Relaxed structures from a DFT study of one He atom on free-standing monolayer 1H-WSe2 with two Se vacancies, one in each face and as close as they can be

They can include metastable forms, forms that only their symmetry keeps from distorting, and reference structures, such as a clean host or a free molecule. Many lattices were held, and may come from another functional. Learned potentials proposed many of the starting structures, and made any amorphous part.

A sheet (1 He, 52 Se and 27 W atoms), relaxed in r2SCAN+rVV10:
80
Lattice="14.869 8.5846 0 -14.869 8.5846 0 0 0 17" pbc="T T F"
Se -1.595 2.727 4.198
Se 1.596 2.728 4.198
Se -4.941 2.853 4.188
Se 4.941 2.853 4.189
Se -9.947 5.743 4.191
Se -6.615 5.726 4.191
Se -3.29 5.686 4.19
Se 0 5.684 4.191
Se 3.291 5.686 4.19
Se 6.615 5.726 4.191
Se 9.947 5.743 4.19
Se -11.709 8.603 4.199
Se -8.3 8.591 4.19
Se -4.956 8.585 4.194
Se -1.651 8.578 4.191
Se 1.651 8.578 4.191
Se 4.956 8.585 4.194
Se 8.3 8.591 4.19
Se 11.709 8.603 4.198
Se -6.603 11.45 4.191
Se -3.279 11.476 4.19
Se 0.001 11.464 4.189
Se 3.279 11.477 4.191
Se 6.603 11.451 4.191
Se -1.564 14.423 4.198
Se 1.564 14.424 4.199
W -1.398 0.808 5.848
W 1.398 0.808 5.849
W -6.604 3.813 5.848
W -3.276 3.763 5.848
W 0 3.752 5.848
W 3.276 3.764 5.849
W 6.604 3.813 5.848
W -11.62 6.709 5.849
W -8.282 6.683 5.849
W -4.947 6.664 5.848
W -1.647 6.655 5.848
W 1.647 6.655 5.849
W 4.948 6.664 5.848
W 8.282 6.683 5.848
W 11.62 6.709 5.848
W -9.972 9.54 5.849
W -6.624 9.537 5.848
W 0 9.543 5.849
W 6.624 9.538 5.848
W 9.972 9.54 5.848
W -3.297 9.553 5.848
W 3.297 9.553 5.849
W -4.94 12.415 5.848
W -1.621 12.45 5.848
W 4.94 12.415 5.849
W 1.621 12.451 5.849
W 0 15.555 5.849
Se -1.596 2.727 7.499
Se 1.596 2.728 7.499
Se -4.941 2.853 7.508
Se 4.941 2.853 7.508
Se -9.947 5.743 7.506
Se -6.615 5.726 7.505
Se -3.291 5.686 7.507
Se 0 5.684 7.506
Se 3.291 5.686 7.507
Se 6.615 5.726 7.505
Se 9.947 5.743 7.506
Se -11.709 8.603 7.499
Se -8.299 8.591 7.507
Se -4.956 8.585 7.502
Se -1.651 8.578 7.505
Se 1.651 8.578 7.506
Se 4.957 8.585 7.503
Se 8.3 8.591 7.506
Se 11.709 8.603 7.498
Se -6.603 11.451 7.505
Se -3.279 11.476 7.507
Se 0 11.464 7.508
Se 3.279 11.476 7.507
Se 6.603 11.45 7.505
Se -1.565 14.423 7.498
Se 1.564 14.424 7.5
He -0.423 16.78 12.812

A sheet (1 He, 52 Se and 27 W atoms), relaxed in r2SCAN+rVV10:
80
Lattice="14.869 8.5846 0 -14.869 8.5846 0 0 0 17" pbc="T T F"
Se -1.596 2.728 5.682
Se 1.596 2.728 5.682
Se -4.941 2.852 5.673
Se 4.941 2.852 5.673
Se -9.947 5.743 5.675
Se -6.615 5.726 5.676
Se -3.291 5.686 5.673
Se 0 5.684 5.675
Se 3.291 5.686 5.673
Se 6.615 5.726 5.676
Se 9.947 5.743 5.675
Se -11.709 8.603 5.682
Se -8.3 8.591 5.674
Se -4.956 8.585 5.678
Se -1.651 8.578 5.676
Se 1.651 8.577 5.676
Se 4.957 8.585 5.678
Se 8.3 8.591 5.674
Se 11.709 8.602 5.682
Se -6.603 11.451 5.676
Se -3.279 11.476 5.674
Se 0 11.464 5.673
Se 3.279 11.476 5.674
Se 6.603 11.451 5.675
Se -1.565 14.423 5.682
Se 1.565 14.423 5.682
W -1.397 0.808 7.332
W 1.397 0.809 7.332
W -6.604 3.812 7.332
W -3.276 3.765 7.332
W 0 3.752 7.332
W 3.276 3.765 7.332
W 6.604 3.813 7.332
W -11.62 6.708 7.333
W -8.283 6.684 7.332
W -4.948 6.663 7.332
W -1.647 6.654 7.333
W 1.647 6.654 7.332
W 4.947 6.663 7.332
W 8.283 6.684 7.332
W 11.62 6.708 7.333
W -9.971 9.539 7.332
W -6.625 9.538 7.332
W 0 9.544 7.333
W 6.625 9.538 7.332
W 9.971 9.539 7.332
W -3.297 9.553 7.333
W 3.297 9.553 7.332
W -4.939 12.416 7.333
W -1.622 12.45 7.332
W 1.622 12.45 7.332
W 4.939 12.416 7.332
W 0 15.554 7.332
Se -1.595 2.728 8.983
Se 1.596 2.728 8.983
Se -4.941 2.852 8.992
Se 4.94 2.852 8.992
Se -9.947 5.743 8.99
Se -6.615 5.726 8.989
Se -3.291 5.686 8.991
Se 0 5.684 8.99
Se 3.291 5.686 8.991
Se 6.615 5.726 8.989
Se 9.947 5.743 8.991
Se -11.71 8.603 8.982
Se -8.3 8.591 8.991
Se -4.957 8.585 8.986
Se -1.651 8.577 8.989
Se 1.651 8.577 8.989
Se 4.956 8.585 8.986
Se 8.3 8.591 8.991
Se 11.71 8.603 8.982
Se -6.603 11.451 8.989
Se -3.279 11.476 8.991
Se 0 11.464 8.992
Se 3.279 11.476 8.991
Se 6.603 11.451 8.989
Se -1.564 14.424 8.982
Se 1.564 14.424 8.982
He 0.003 0.038 11.327

A sheet (1 He, 52 Se and 27 W atoms), relaxed in r2SCAN+rVV10:
80
Lattice="14.869 8.5846 0 -14.869 8.5846 0 0 0 17" pbc="T T F"
He -0.033 0.025 5.663
Se -1.595 2.726 8.027
Se 1.595 2.726 8.027
Se -4.941 2.853 8.017
Se 4.941 2.853 8.017
Se -9.947 5.743 8.019
Se -6.615 5.726 8.02
Se -3.29 5.686 8.019
Se 0 5.684 8.019
Se 3.29 5.686 8.019
Se 6.615 5.726 8.02
Se 9.947 5.743 8.019
Se -11.71 8.603 8.027
Se -8.299 8.592 8.019
Se -4.956 8.585 8.023
Se -1.651 8.578 8.02
Se 1.651 8.578 8.02
Se 4.956 8.585 8.023
Se 8.299 8.592 8.019
Se 11.71 8.603 8.027
Se -6.603 11.451 8.02
Se -3.279 11.477 8.019
Se 0 11.465 8.017
Se 3.279 11.477 8.019
Se 6.603 11.451 8.02
Se -1.563 14.425 8.027
Se 1.564 14.425 8.027
W -1.399 0.806 9.678
W -6.604 3.813 9.677
W -3.276 3.764 9.677
W 0 3.752 9.677
W 3.276 3.763 9.677
W 6.604 3.813 9.677
W -11.62 6.709 9.677
W -8.282 6.684 9.677
W -4.947 6.664 9.677
W -1.647 6.655 9.677
W 1.647 6.655 9.677
W 4.947 6.664 9.677
W 8.282 6.684 9.677
W 11.62 6.709 9.677
W -13.47 9.39 9.678
W -9.972 9.54 9.677
W -6.624 9.538 9.677
W 0 9.544 9.677
W 6.624 9.537 9.677
W 9.972 9.54 9.677
W -3.297 9.553 9.677
W 3.297 9.553 9.677
W -4.94 12.416 9.677
W 4.94 12.416 9.677
W -1.621 12.451 9.677
W 1.621 12.451 9.677
W 0 15.555 9.678
Se -1.596 2.727 11.327
Se 1.596 2.727 11.327
Se -4.941 2.853 11.337
Se 4.941 2.853 11.337
Se -9.947 5.743 11.335
Se -6.615 5.726 11.334
Se -3.291 5.686 11.335
Se 0 5.684 11.335
Se 3.291 5.686 11.335
Se 6.615 5.726 11.334
Se 9.947 5.743 11.335
Se -11.709 8.603 11.328
Se -8.299 8.592 11.335
Se -4.956 8.585 11.331
Se -1.651 8.578 11.334
Se 1.651 8.578 11.334
Se 4.956 8.585 11.331
Se 8.299 8.592 11.335
Se 11.709 8.603 11.328
Se -6.603 11.451 11.334
Se -3.279 11.477 11.335
Se 0 11.464 11.336
Se 3.279 11.477 11.335
Se 6.603 11.451 11.334
Se -1.564 14.424 11.328
Se 1.564 14.424 11.328
